Relaxed point defects in Ga4SbAs3 (P-43m)

Each is one defect in a periodic cell, named by the atoms that it adds and removes. Nearby atoms may have rearranged, and its site needn't be the most stable one. Unless it was free, the lattice is the bulk crystal's, which may come from another functional.

One interstitial H atom (As18Ga24HSb6, charge +1), loosely relaxed in r2SCAN+rVV10:
49
Lattice="-5.7645 -5.7645 5.7645 -5.7645 5.7645 5.7645 -5.7645 0 -11.5289" pbc="T T T"
As -8.642 -0.005 -8.644
Ga -10.007 -1.521 -7.247
Ga -7.292 1.472 -7.234
As -8.587 -2.882 -5.764
Sb -11.478 0.042 -5.803
Sb -5.726 0.011 -5.78
As -8.644 2.885 -5.762
Sb -11.515 -5.747 -5.744
Ga -9.892 -4.36 -4.3
Ga -7.203 -1.479 -4.275
Ga -13 4.279 -4.265
Ga -10.015 1.494 -4.243
H -11.878 -2.069 -3.706
As -8.599 0.002 -2.886
As -2.856 -0.003 -2.875
As -11.499 2.897 -2.884
As -5.742 2.859 -2.904
As -11.273 -3.052 -2.718
Ga -7.202 -4.267 -1.495
Ga -4.243 -1.491 -1.487
Ga -12.959 1.502 -1.496
Ga -7.227 1.498 -1.486
Ga -10.001 4.272 -1.492
Ga -9.898 -1.468 -1.41
As -8.565 -2.901 0.045
Sb -11.493 -0.012 -0.011
Sb -5.746 -0.007 -0.007
As -8.625 2.88 -0.002
Ga -9.998 -4.282 1.493
Ga -12.966 -1.517 1.473
Ga -7.223 -1.467 1.512
Ga -10.016 1.494 1.486
Ga -4.29 1.477 1.511
Ga -7.247 4.286 1.478
As -5.755 -2.862 2.894
As -14.32 -0.047 2.894
As -8.637 0.003 2.882
As -11.491 2.89 2.877
As -5.765 2.892 2.868
Ga -10.059 -1.487 4.232
Ga -7.22 -4.273 4.262
Ga -7.259 1.515 4.255
Ga -4.303 4.254 4.292
As -8.696 -2.921 5.721
Sb -11.504 -0.002 5.764
As -8.625 2.889 5.777
Ga -7.585 -1.193 6.972
Ga -10.057 1.529 7.252
As -8.702 0.052 8.702

One interstitial H atom (As18Ga24HSb6, charge -1), loosely relaxed in r2SCAN+rVV10:
49
Lattice="-5.7645 -5.7645 5.7645 -5.7645 5.7645 5.7645 -5.7645 0 -11.5289" pbc="T T T"
Ga -7.253 1.459 -7.287
As -8.6 -2.861 -5.858
Sb -5.722 -0.005 -5.798
As -8.643 2.842 -5.808
Sb -11.381 -5.654 -5.661
Ga -7.231 -1.508 -4.309
Ga -10.016 1.471 -4.292
Ga -12.946 4.295 -4.339
Ga -9.753 -4.058 -4.029
H -8.655 -3.188 -2.935
As -11.581 -2.86 -2.88
As -8.634 -0.025 -2.906
As -2.828 -0.03 -2.878
As -11.528 2.839 -2.914
As -5.733 2.831 -2.902
Ga -7.413 -4.167 -1.679
Ga -10.044 -1.504 -1.505
Ga -4.235 -1.507 -1.501
Ga -13.023 1.457 -1.542
Ga -7.243 1.46 -1.514
Ga -10.04 4.178 -1.487
As -8.661 -2.876 0.019
Sb -11.535 0 -0.006
Sb -5.747 -0.022 -0.009
As -8.617 2.836 0.003
Ga -12.982 -1.579 1.447
Ga -7.205 4.283 1.444
Ga -9.992 -4.311 1.494
Ga -7.239 -1.514 1.489
Ga -10.012 1.462 1.489
Ga -4.253 1.488 1.476
As -2.861 -0.025 2.834
As -11.476 2.891 2.846
As -5.753 -2.915 2.859
As -14.39 -0.186 2.873
As -8.634 -0.032 2.878
As -5.751 2.882 2.866
Ga -4.261 -1.505 4.214
Ga -7.193 -4.329 4.301
Ga -10.062 -1.492 4.276
Ga -7.238 1.474 4.251
Ga -4.304 4.295 4.293
As -8.644 -2.898 5.727
Sb -5.742 -0.027 5.739
Sb -11.592 0.068 5.658
As -8.609 2.873 5.75
Ga -7.274 -1.498 7.22
Ga -10.046 1.458 7.2
As -8.669 -0.025 8.608

One interstitial H atom (As18Ga24HSb6, atomic moments summing to 0.6 μB), relaxed in r2SCAN+rVV10:
49
Lattice="-5.7645 -5.7645 5.7645 -5.7645 5.7645 5.7645 -5.7645 0 -11.5289" pbc="T T T"
Ga -7.254 1.459 -7.265
As -8.604 -2.861 -5.865
Sb -11.505 -0.018 -5.785
Sb -5.723 -0.002 -5.783
As -8.633 2.858 -5.785
Sb -11.435 -5.7 -5.704
Ga -7.234 -1.504 -4.316
Ga -10.012 1.47 -4.285
Ga -12.969 4.286 -4.294
Ga -9.883 -4.148 -4.156
H -8.865 -3.249 -3.136
As -11.595 -2.86 -2.878
As -8.633 -0.031 -2.904
As -2.838 -0.022 -2.882
As -5.735 2.844 -2.9
As -11.51 2.857 -2.905
Ga -7.256 -4.302 -1.53
Ga -15.786 -1.474 -1.476
Ga -10.051 -1.504 -1.51
Ga -4.256 -1.503 -1.508
Ga -13 1.46 -1.533
Ga -7.238 1.461 -1.511
Ga -10.033 4.215 -1.482
As -8.641 -2.9 -0.031
Sb -11.515 0.004 -0.004
Sb -5.74 -0.01 -0.007
As -8.612 2.854 -0.002
Ga -9.989 -4.296 1.486
Ga -12.973 -1.547 1.454
Ga -7.248 -1.504 1.457
Ga -10.014 1.479 1.491
Ga -4.253 1.498 1.481
Ga -7.213 4.266 1.475
As -5.763 -2.895 2.852
As -14.363 -0.121 2.892
As -8.627 -0.018 2.867
As -2.865 -0.012 2.851
As -11.515 2.87 2.861
As -5.74 2.886 2.889
Ga -4.273 -1.493 4.215
Ga -7.212 -4.29 4.284
Ga -10.03 -1.504 4.251
Ga -7.233 1.475 4.259
As -8.638 -2.892 5.736
Sb -11.498 0 5.745
As -8.606 2.888 5.746
Ga -7.271 -1.485 7.217
Ga -10.014 1.5 7.232
As -8.646 -0.009 8.62

One interstitial Al atom (AlAs18Ga24Sb6, charge +1), relaxed in r2SCAN+rVV10:
49
Lattice="-5.7645 -5.7645 5.7645 -5.7645 5.7645 5.7645 -5.7645 0 -11.5289" pbc="T T T"
As -8.644 0.005 -8.625
Ga -10.046 -1.494 -7.245
Ga -7.275 1.518 -7.236
As -8.645 -2.919 -5.766
Sb -5.766 0.014 -5.782
As -8.646 2.957 -5.766
Sb -11.525 0.015 -5.749
Ga -7.246 -1.492 -4.285
Ga -10.011 1.516 -4.297
Ga -10.198 -4.143 -4.151
As -11.432 3.022 -2.988
As -5.749 -2.848 -2.883
As -8.645 0.006 -2.903
As -2.837 -0.031 -2.873
As -11.619 -2.746 -2.783
As -14.443 0.037 -2.822
As -5.648 2.734 -2.767
Ga -12.849 1.625 -1.62
Ga -7.216 -4.245 -1.506
Ga -10.008 -1.462 -1.464
Ga -4.251 -1.497 -1.492
Ga -7.264 1.437 -1.454
Ga -9.998 4.342 -1.521
As -8.644 -2.903 -0.002
Sb -5.766 -0.056 0
Al -14.411 -0.016 -0.004
Sb -11.511 0.027 0.017
As -8.665 2.882 -0.039
Ga -9.987 -4.337 1.494
Ga -7.279 -1.494 1.493
Ga -1.519 -1.458 1.459
Ga -4.262 1.433 1.455
Ga -10.038 1.536 1.515
Ga -7.273 4.245 1.451
Ga -12.826 -1.614 1.632
As -14.375 0.037 2.825
As -5.878 2.733 2.764
As -5.778 -2.849 2.879
As -8.695 -0.028 2.875
Ga -4.465 4.15 4.128
Ga -7.257 -4.224 4.246
Ga -10.021 -1.518 4.314
Ga -7.305 1.43 4.27
Sb -5.783 -5.735 5.741
As -8.63 -2.882 5.802
Sb -11.531 -0.012 5.765
As -8.648 2.862 5.765
Ga -7.291 -1.425 7.284
Ga -10.074 1.516 7.271

One interstitial Al atom (AlAs18Ga24Sb6, charge +2, atomic moments summing to 0.6 μB), relaxed in r2SCAN+rVV10:
49
Lattice="-5.7645 -5.7645 5.7645 -5.7645 5.7645 5.7645 -5.7645 0 -11.5289" pbc="T T T"
As -8.653 0.004 -8.63
Ga -7.265 1.495 -7.25
As -8.646 -2.901 -5.765
Sb -11.522 0.012 -5.762
Sb -5.771 0.01 -5.771
As -8.646 2.932 -5.766
Ga -7.231 -1.496 -4.263
Ga -10.024 1.495 -4.282
Ga -10.164 -4.172 -4.182
As -11.459 2.971 -2.954
As -5.744 -2.854 -2.872
As -8.64 0.005 -2.899
As -2.855 -0.016 -2.872
As -11.596 -2.795 -2.815
As -14.436 0.023 -2.85
As -5.676 2.78 -2.794
Ga -12.889 1.594 -1.585
Ga -7.213 -4.238 -1.494
Ga -9.998 -1.486 -1.49
Ga -4.256 -1.483 -1.482
Ga -7.267 1.455 -1.462
Ga -10.018 4.311 -1.495
As -8.644 -2.894 -0.003
Al -14.412 -0.027 -0.001
Sb -11.486 0.015 0.013
Sb -5.763 -0.026 0
Sb -0.042 0.015 -0.016
As -8.657 2.884 -0.025
Ga -9.998 -4.315 1.487
Ga -7.271 -1.48 1.482
Ga -1.529 -1.484 1.488
Ga -10.028 1.54 1.525
Ga -4.26 1.455 1.463
Ga -7.274 4.275 1.46
Ga -12.858 -1.59 1.609
As -5.851 2.781 2.792
As -5.782 -2.854 2.869
As -14.385 0.026 2.851
As -8.673 -0.015 2.873
Ga -7.264 -4.223 4.237
Ga -4.433 4.171 4.154
Ga -10.016 -1.491 4.302
Ga -4.296 -1.498 4.263
Ga -7.294 1.452 4.276
As -8.635 -2.881 5.788
Sb -11.528 -0.008 5.762
As -8.648 2.87 5.766
Ga -7.271 -1.454 7.257
Ga -10.078 1.523 7.258

One interstitial Al atom (AlAs36Ga48Sb12, charge +3), loosely relaxed in r2SCAN+rVV10:
97
Lattice="5.7645 11.5289 5.7645 5.7645 5.7645 -11.5289 -5.7645 11.5289 -5.7645" pbc="T T T"
Ga 1.339 18.79 -15.799
As 2.879 17.289 -14.406
Ga 1.423 15.677 -12.96
Ga 4.269 18.784 -12.869
As 2.92 14.374 -11.521
Sb 0.022 17.293 -11.54
As 2.849 20.19 -11.492
Sb 5.74 23.033 -11.539
Ga 4.262 10.017 -10.075
Ga 1.48 12.996 -10.064
Ga -1.481 15.783 -10.081
Ga 4.27 15.799 -10.025
Ga 1.489 18.765 -10.015
Ga 7.259 18.776 -10.023
Ga 4.278 21.555 -10.018
As 2.909 11.535 -8.675
As 0.025 14.415 -8.67
As 5.768 14.403 -8.651
As 5.763 25.903 -8.687
As 5.729 8.667 -8.614
As 8.617 11.557 -8.615
As 2.891 17.282 -8.637
As 0.005 20.159 -8.641
As 5.768 20.156 -8.647
As 2.894 23.047 -8.646
Ga 1.622 9.905 -7.393
Ga -1.47 12.994 -7.358
Ga 4.263 7.221 -7.264
Ga 4.303 13.003 -7.262
Ga 1.509 15.79 -7.266
Ga 7.267 15.792 -7.264
Ga 1.508 21.556 -7.265
Ga 7.258 21.553 -7.273
Ga 4.28 24.536 -7.259
Ga 7.25 10.038 -7.25
Ga 4.286 18.773 -7.25
Sb 0.078 11.431 -5.845
Sb 5.777 11.522 -5.755
As -2.9 14.421 -5.756
As 2.907 14.403 -5.783
As 8.653 14.402 -5.765
Sb 0.036 17.301 -5.794
Sb 5.771 17.265 -5.782
As 2.891 20.159 -5.77
As 8.642 20.157 -5.78
Sb 5.774 23.038 -5.787
As 2.891 25.927 -5.784
As 2.905 8.616 -5.75
Ga 1.481 7.23 -4.299
Ga -1.463 9.92 -4.302
Ga 4.298 10.026 -4.28
Al -1.452 12.98 -4.313
Ga 1.591 12.982 -4.296
Ga 7.278 13.01 -4.276
Ga 4.304 15.784 -4.281
Ga 10.027 15.8 -4.277
Ga -1.504 15.949 -4.267
Ga 1.498 18.791 -4.279
Ga 7.259 18.755 -4.306
Ga 4.284 21.565 -4.303
As 2.927 5.767 -2.918
As 0.027 8.61 -2.866
As 2.914 11.497 -2.867
As -0.011 14.412 -2.868
As 5.782 14.392 -2.891
As 2.915 17.291 -2.913
As 8.643 17.279 -2.892
As 5.76 20.146 -2.916
As 0.005 20.165 -2.893
As 2.872 23.033 -2.912
Ga 1.411 4.362 -1.632
Ga -1.483 7.216 -1.502
Ga 4.278 7.261 -1.488
Ga 1.507 10.023 -1.497
Ga 4.314 13.009 -1.497
Ga 7.263 15.791 -1.507
Ga -1.48 18.801 -1.49
Ga 4.301 18.767 -1.492
Ga 1.497 21.55 -1.513
Ga 1.624 15.886 -1.403
Sb 0.019 5.75 0.013
As 2.893 8.639 0.001
Sb 0.035 11.484 0.026
Sb 5.778 11.495 -0.011
As 2.91 14.365 0.008
Sb 5.776 17.264 -0.014
As 2.871 20.139 -0.027
Ga 7.259 13.012 1.449
Ga 1.491 7.274 1.481
Ga 4.28 10.04 1.485
Ga 4.278 15.807 1.48
Ga 1.497 18.743 1.472
As 2.892 11.512 2.88
As 5.763 14.373 2.852
As 2.887 17.271 2.875
Ga 4.267 13.015 4.267
Sb 5.746 11.486 5.731

One interstitial F atom (As18FGa24Sb6, charge +1), loosely relaxed in r2SCAN+rVV10:
49
Lattice="-5.7645 -5.7645 5.7645 -5.7645 5.7645 5.7645 -5.7645 0 -11.5289" pbc="T T T"
Ga -7.278 1.502 -7.235
Sb -5.773 0.027 -5.754
As -8.724 -2.791 -5.738
As -8.631 2.925 -5.747
Ga -10.075 -4.252 -4.28
Ga -7.27 -1.445 -4.269
Ga -10.046 1.511 -4.289
As -11.562 -2.857 -2.857
As -8.672 0.025 -2.87
As -2.895 0.002 -2.864
As -11.515 2.89 -2.86
As -5.819 -2.831 -2.843
As -5.762 2.76 -2.739
Ga -13.353 1.741 -1.75
Ga -7.264 -4.304 -1.501
Ga -9.969 -1.552 -1.518
Ga -15.81 -1.44 -1.472
Ga -4.3 -1.445 -1.467
Ga -10.048 4.311 -1.471
Ga -7.295 1.418 -1.382
F -12.819 0.26 -0.622
As -8.617 -2.927 0.025
Sb -0.03 0.009 0.02
As -8.643 2.928 0.013
Sb -5.778 -0.021 0.084
Sb -11.168 -0.341 0.427
Ga -10.045 -4.285 1.519
Ga -7.269 -1.511 1.539
Ga -1.512 -1.479 1.511
Ga -4.285 1.516 1.52
Ga -7.246 4.294 1.528
Ga -10.019 1.653 1.565
Ga -13.03 -1.633 1.687
As -5.797 -2.886 2.917
As -14.43 0.014 2.869
As -8.682 -0.002 2.899
As -2.902 0.016 2.902
As -5.765 2.903 2.915
Ga -7.28 -4.279 4.295
Ga -10.037 -1.512 4.317
Ga -4.339 -1.429 4.277
Ga -7.288 1.529 4.286
Sb -11.567 -0.018 5.735
As -8.642 -2.882 5.797
Sb -5.81 0.045 5.775
As -8.68 2.915 5.765
Ga -10.146 1.545 7.174
Ga -7.271 -1.457 7.264
As -8.782 0.033 8.523

One interstitial F atom (As18FGa24Sb6, atomic moments summing to 0.5 μB), loosely relaxed in r2SCAN+rVV10:
49
Lattice="-5.7645 -5.7645 5.7645 -5.7645 5.7645 5.7645 -5.7645 0 -11.5289" pbc="T T T"
Ga -7.274 -1.476 -10.002
Ga -7.282 1.508 -7.233
Sb -5.773 0.027 -5.76
As -8.654 2.917 -5.757
As -8.726 -2.787 -5.744
Ga -10.071 -4.252 -4.286
Ga -7.27 -1.441 -4.267
Ga -10.037 1.515 -4.271
As -11.573 -2.87 -2.882
As -8.666 0.022 -2.867
As -2.904 0.012 -2.87
As -5.819 -2.833 -2.847
As -5.796 2.775 -2.76
As -11.527 2.885 -2.846
Ga -13.309 1.678 -1.679
Ga -7.262 -4.32 -1.502
Ga -10.014 -1.534 -1.544
Ga -4.308 -1.443 -1.469
Ga -10.043 4.315 -1.481
Ga -7.29 1.423 -1.384
F -12.816 0.245 -0.572
As -8.625 -2.932 -0.012
Sb -0.022 -0.003 0.017
As -8.644 2.936 0.01
Sb -5.787 -0.024 0.093
Sb -11.004 -0.472 0.538
Ga -10.053 -4.258 1.512
Ga -7.32 -1.499 1.535
Ga -4.295 1.522 1.52
Ga -10.037 1.643 1.539
Ga -7.248 4.305 1.52
Ga -13.038 -1.587 1.609
As -5.818 -2.877 2.911
As -14.433 0.009 2.855
As -2.906 0.023 2.906
As -8.66 0.05 2.925
As -5.775 2.908 2.918
Ga -7.28 -4.283 4.302
Ga -10.039 -1.508 4.273
Ga -4.348 -1.43 4.274
Ga -7.271 1.532 4.318
Sb -11.546 -0.022 5.73
As -8.657 -2.879 5.783
Sb -5.798 0.048 5.797
As -8.675 2.931 5.776
Ga -10.145 1.554 7.179
Ga -7.286 -1.459 7.255
As -8.777 0.044 8.526
Ga -10.042 -1.443 10.037

One interstitial F atom (As36FGa48Sb12, charge -1), relaxed in r2SCAN+rVV10:
97
Lattice="5.7645 11.5289 5.7645 5.7645 5.7645 -11.5289 -5.7645 11.5289 -5.7645" pbc="T T T"
Ga 1.489 15.777 -13.021
Sb 0.004 11.528 -11.53
As 2.888 14.4 -11.52
Sb 0.014 17.298 -11.538
As 2.876 20.175 -11.464
Ga 4.281 15.823 -10.05
Ga 4.248 10.046 -10.042
Ga 1.492 13.023 -10.035
Ga -1.481 15.816 -10.049
Ga 1.487 18.786 -10.011
Ga 4.269 21.574 -10.02
As 0.012 14.418 -8.656
As 5.752 25.931 -8.653
As 5.692 8.644 -8.647
As 0.004 8.651 -8.645
As 2.877 11.535 -8.64
As 8.645 11.595 -8.644
As 5.758 14.421 -8.649
As 2.883 17.285 -8.637
As 5.77 20.173 -8.646
As 2.875 23.064 -8.638
Ga 7.31 9.979 -7.322
Ga -1.48 13.022 -7.284
Ga 7.257 15.81 -7.261
Ga 4.275 18.786 -7.255
Ga 1.485 21.571 -7.254
Ga 7.253 21.569 -7.261
Ga 4.269 24.551 -7.253
Ga 4.249 7.258 -7.248
Ga 1.484 10.053 -7.247
Ga 4.295 13.014 -7.249
Ga 1.48 15.82 -7.238
As 2.883 2.885 -5.762
Sb 0 5.765 -5.761
As 2.876 8.653 -5.753
Sb -0.008 11.533 -5.751
Sb 5.793 11.494 -5.795
As -2.882 14.407 -5.843
As 2.895 14.408 -5.776
As 8.644 14.417 -5.753
Sb 5.771 17.295 -5.764
As 2.88 20.169 -5.766
As 8.643 20.173 -5.774
Sb -5.725 11.56 -5.726
Sb -0.039 17.252 -5.726
Ga 1.496 7.259 -4.273
Ga -1.492 10.013 -4.276
Ga 4.289 10.052 -4.28
Ga 1.52 13.02 -4.279
Ga 7.237 13.008 -4.293
Ga 4.276 15.807 -4.281
Ga 10.046 15.825 -4.291
Ga 1.471 18.771 -4.294
Ga 7.256 18.789 -4.274
Ga 4.273 21.567 -4.284
Ga -4.203 13.096 -4.207
Ga -1.569 15.729 -4.206
As -2.881 5.764 -2.884
As 2.892 5.771 -2.889
As 0.01 8.637 -2.878
As 5.755 8.642 -2.869
As -2.88 11.46 -2.88
As 2.891 11.521 -2.88
F -2.882 14.414 -2.902
As 0.072 14.409 -2.885
As 5.764 14.407 -2.885
As 2.892 17.3 -2.889
As 8.643 17.285 -2.878
As 0.012 20.182 -2.885
As 2.888 23.049 -2.888
Ga -1.554 13.09 -1.556
Ga 1.489 4.282 -1.521
Ga -1.481 7.249 -1.484
Ga 4.283 7.246 -1.469
Ga 1.479 10.059 -1.483
Ga 4.276 13.022 -1.491
Ga 1.513 15.811 -1.495
Ga 7.247 15.804 -1.492
Ga -1.49 18.815 -1.491
Ga 4.278 18.787 -1.497
Ga 1.475 21.59 -1.485
Sb 0.012 5.755 0.009
As 2.881 8.655 -0.007
Sb 5.766 11.529 0.005
Sb -0.036 11.556 -0.034
As 2.884 14.408 0.005
Sb -0.011 17.282 -0.012
As 2.876 20.166 -0.013
Ga 1.489 7.286 1.488
Ga 4.27 10.045 1.491
Ga 1.472 13.005 1.472
Ga 7.256 13.024 1.49
Ga 4.27 15.804 1.486
Ga 1.477 18.776 1.477
As 2.883 11.536 2.882
As 5.756 14.408 2.878
Ga 4.29 13.004 4.288

One interstitial P atom (As18Ga24PSb6, charge -3), relaxed in r2SCAN+rVV10:
49
Lattice="-5.7645 -5.7645 5.7645 -5.7645 5.7645 5.7645 -5.7645 0 -11.5289" pbc="T T T"
Ga -7.199 1.401 -7.246
As -8.69 -2.551 -6.267
As -8.591 2.83 -5.792
Sb -5.879 -0.239 -5.658
Ga -9.928 -3.825 -4.476
Ga -9.976 1.417 -4.306
Ga -4.34 1.406 -4.32
Ga -12.783 4.307 -4.198
P -7.79 -3.685 -3.752
Ga -7.047 -1.544 -3.705
As -11.57 -2.826 -2.88
As -2.715 0.144 -2.919
As -11.544 2.666 -2.852
As -5.778 2.816 -2.902
As -8.685 0.021 -2.722
Ga -7.715 -4.489 -1.621
Ga -13.248 1.45 -1.579
Ga -15.772 -1.509 -1.49
Ga -3.879 -1.301 -1.391
Ga -7.251 1.51 -1.418
Ga -10.246 -1.37 -1.349
Ga -10.142 3.864 -1.248
As -8.804 -2.907 -0.043
Sb -5.691 -0.009 -0.022
Sb -17.103 0.107 0.054
Sb -11.758 0.148 0.194
As -8.594 2.744 0.214
Ga -7.321 -1.529 1.34
Ga -4.252 1.595 1.402
Ga -7.182 4.326 1.466
Ga -13.163 -1.528 1.648
Ga -10.077 1.529 1.707
As -5.809 -2.857 2.672
As -2.813 0.125 2.702
As -8.605 -0.056 2.862
As -5.75 2.899 2.883
As -14.849 -0.459 3.016
As -11.112 2.966 3.367
Ga -4.342 -1.373 3.852
Ga -10.057 -1.498 4.195
Ga -7.098 -4.219 4.251
Ga -7.224 1.47 4.277
As -8.625 -2.858 5.649
Sb -11.608 0.061 5.576
Sb -5.689 -0.068 5.673
As -8.433 2.953 5.845
Ga -10.051 1.519 7.085
Ga -7.262 -1.503 7.183
As -8.735 -0.067 8.494

One interstitial P atom (As18Ga24PSb6, charge -1), loosely relaxed in r2SCAN+rVV10:
49
Lattice="-5.7645 -5.7645 5.7645 -5.7645 5.7645 5.7645 -5.7645 0 -11.5289" pbc="T T T"
Ga -7.185 1.409 -7.421
As -8.635 -2.617 -5.938
As -8.596 2.684 -5.931
Sb -5.635 0.039 -5.849
Sb -11.342 -5.687 -5.613
Ga -10.048 -3.771 -4.312
Ga -7.178 -1.392 -4.323
Ga -10.032 1.48 -4.293
Ga -12.911 4.237 -4.283
As -9.114 4.808 -3.373
As -8.637 0.014 -2.885
As -2.725 0.061 -2.867
As -11.614 -2.67 -2.848
As -5.663 -2.681 -2.826
As -11.593 2.726 -2.823
As -5.658 2.737 -2.836
Ga -4.145 -1.347 -1.477
Ga -13.158 1.451 -1.463
Ga -7.247 1.45 -1.456
Ga -7.258 -3.957 -1.412
Ga -15.764 -1.487 -1.45
Ga -10.112 -1.314 -1.399
Ga -10.055 4.012 -1.359
Sb -5.727 0.019 0.042
As -8.685 -2.711 0.086
As -8.612 2.775 0.123
Sb -11.69 0.037 0.158
Ga -12.921 -1.892 1.418
Ga -4.248 1.589 1.442
Ga -9.916 -4.297 1.497
Ga -7.205 4.281 1.492
Ga -7.251 -1.411 1.564
Ga -10.101 1.505 1.6
P -13.936 1.084 2.405
As -2.827 0.041 2.695
As -5.748 -2.825 2.88
As -8.658 0.044 2.933
As -5.732 2.919 2.898
Ga -4.249 -1.312 4.111
Ga -10.045 -1.464 4.258
Ga -7.252 1.539 4.27
Ga -7.119 -4.264 4.353
As -8.623 -2.825 5.724
Sb -5.768 0.028 5.724
Sb -11.608 0.054 5.671
As -8.606 2.93 5.751
Ga -7.324 -1.379 7.232
Ga -10.097 1.548 7.188
As -8.758 0.04 8.609

One interstitial P atom (As18Ga24PSb6, charge +1), loosely relaxed in r2SCAN+rVV10:
49
Lattice="-5.7645 -5.7645 5.7645 -5.7645 5.7645 5.7645 -5.7645 0 -11.5289" pbc="T T T"
Ga -7.141 1.395 -7.498
Ga -10.015 -1.485 -7.274
As -8.771 2.669 -6.209
As -8.595 -2.875 -5.819
Sb -5.813 0.054 -5.747
Ga -9.934 -4.324 -4.342
Ga -7.294 -1.462 -4.283
Ga -12.98 -1.438 -4.293
Ga -10.009 1.535 -4.338
As -11.457 -2.883 -3.005
As -11.473 2.997 -3.007
As -5.827 -2.828 -2.851
As -8.669 0.037 -2.903
As -2.908 0.047 -2.89
As -5.711 2.842 -2.698
Ga -10.007 -1.538 -1.556
Ga -12.947 1.599 -1.62
Ga -4.283 -1.455 -1.524
Ga -7.328 1.467 -1.418
Ga -10.099 4.306 -1.449
Ga -7.22 -4.06 -1.247
Sb -11.548 -0.015 -0.139
Sb -5.783 -0.016 0.001
As -8.798 2.823 0.016
As -8.678 -2.731 0.133
P -13.883 -1.01 0.197
Ga -4.277 1.487 1.442
Ga -7.389 4.269 1.443
Ga -10.062 -4.224 1.492
Ga -7.257 -1.392 1.593
Ga -10.159 1.449 1.607
Ga -12.906 -1.228 2.212
As -5.897 2.836 2.727
As -2.886 -0.047 2.782
As -5.763 -2.851 2.882
As -8.7 0.02 2.955
As -14.449 0.275 3.233
Ga -4.421 4.252 4.015
Ga -7.232 -4.249 4.26
Ga -7.282 1.521 4.263
Ga -10.004 -1.481 4.396
Sb -5.747 0.038 5.714
As -8.682 2.892 5.712
As -8.595 -2.88 5.8
Sb -11.566 0.004 5.819
Ga -7.274 4.292 7.129
Ga -10.045 1.521 7.245
As -8.626 0.041 8.597
Sb -11.484 -0.015 11.456

One interstitial P atom (As18Ga24PSb6, charge +3), loosely relaxed in r2SCAN+rVV10:
49
Lattice="-5.7645 -5.7645 5.7645 -5.7645 5.7645 5.7645 -5.7645 0 -11.5289" pbc="T T T"
As -8.651 0.013 -8.622
Ga -7.24 1.511 -7.281
As -8.642 -2.906 -5.77
Sb -11.516 0.029 -5.763
Sb -5.776 0.026 -5.77
As -8.644 2.957 -5.768
Ga -13.017 -1.463 -4.267
Ga -7.237 -1.495 -4.268
Ga -10.044 1.511 -4.257
Ga -10.139 -4.171 -4.211
As -5.741 -2.831 -2.876
As -8.64 0.015 -2.908
As -2.848 -0.013 -2.862
As -11.482 2.967 -2.934
As -11.566 -2.803 -2.84
As -14.421 0.024 -2.829
As -5.662 2.77 -2.774
Ga -12.905 1.6 -1.564
Ga -7.197 -4.222 -1.507
Ga -10 -1.492 -1.499
Ga -4.249 -1.479 -1.474
Ga -7.269 1.448 -1.459
Ga -10.032 4.304 -1.496
As -8.646 -2.896 -0.011
P -14.417 -0.15 0.001
Sb -11.505 0.011 0.008
Sb -5.764 -0.03 0
Sb -0.031 0.014 -0.016
As -8.667 2.877 -0.032
Ga -9.993 -4.316 1.493
Ga -7.279 -1.475 1.475
Ga -1.528 -1.487 1.494
Ga -4.259 1.445 1.461
Ga -10.041 1.549 1.534
Ga -7.286 4.28 1.456
Ga -12.83 -1.6 1.641
As -14.395 0.027 2.838
As -5.867 2.769 2.772
As -5.784 -2.831 2.872
As -8.681 -0.013 2.863
Ga -4.463 4.164 4.121
Ga -7.258 -4.204 4.225
Ga -10.007 -1.483 4.308
Ga -4.291 -1.495 4.268
Ga -7.302 1.451 4.272
As -8.628 -2.883 5.798
Sb -11.53 -0.005 5.764
As -8.648 2.865 5.777
Ga -10.091 1.533 7.276

One interstitial P atom (As18Ga24PSb6, charge -2, atomic moments summing to 0.6 μB), loosely relaxed in r2SCAN+rVV10:
49
Lattice="-5.7645 -5.7645 5.7645 -5.7645 5.7645 5.7645 -5.7645 0 -11.5289" pbc="T T T"
Ga -7.19 1.421 -7.252
As -8.74 -2.619 -6.154
As -8.595 2.814 -5.792
Sb -5.818 -0.154 -5.669
Ga -10.063 -3.907 -4.411
Ga -10.011 1.463 -4.284
Ga -12.848 4.295 -4.223
Ga -7.288 -1.6 -4.036
P -7.903 -3.857 -3.753
As -11.595 -2.791 -2.854
As -2.727 0.101 -2.915
As -5.758 2.81 -2.877
As -8.693 0.009 -2.795
As -11.532 2.75 -2.836
As -5.488 -2.765 -2.588
Ga -7.513 -4.356 -1.548
Ga -15.744 -1.511 -1.49
Ga -13.17 1.474 -1.536
Ga -10.185 -1.376 -1.379
Ga -3.967 -1.363 -1.443
Ga -7.24 1.459 -1.446
Ga -10.097 3.953 -1.249
As -8.756 -2.877 -0.014
Sb -5.688 -0.024 -0.013
Sb -17.15 0.062 0.027
Sb -11.71 0.09 0.161
As -8.587 2.739 0.175
Ga -7.286 -1.511 1.401
Ga -4.258 1.584 1.405
Ga -10.058 -4.327 1.483
Ga -7.186 4.289 1.479
Ga -13.109 -1.576 1.613
Ga -10.078 1.505 1.662
As -2.8 0.134 2.711
As -5.762 -2.839 2.754
As -8.61 -0.037 2.875
As -5.732 2.894 2.892
As -14.727 -0.427 2.977
Ga -4.301 -1.297 3.935
Ga -10.027 -1.508 4.209
Ga -7.121 -4.229 4.259
Ga -7.23 1.48 4.273
Sb -11.569 0.014 5.633
As -8.613 -2.856 5.681
Sb -5.713 -0.025 5.707
As -8.494 2.931 5.816
Ga -10.055 1.522 7.135
Ga -7.276 -1.467 7.204
As -8.715 -0.015 8.543
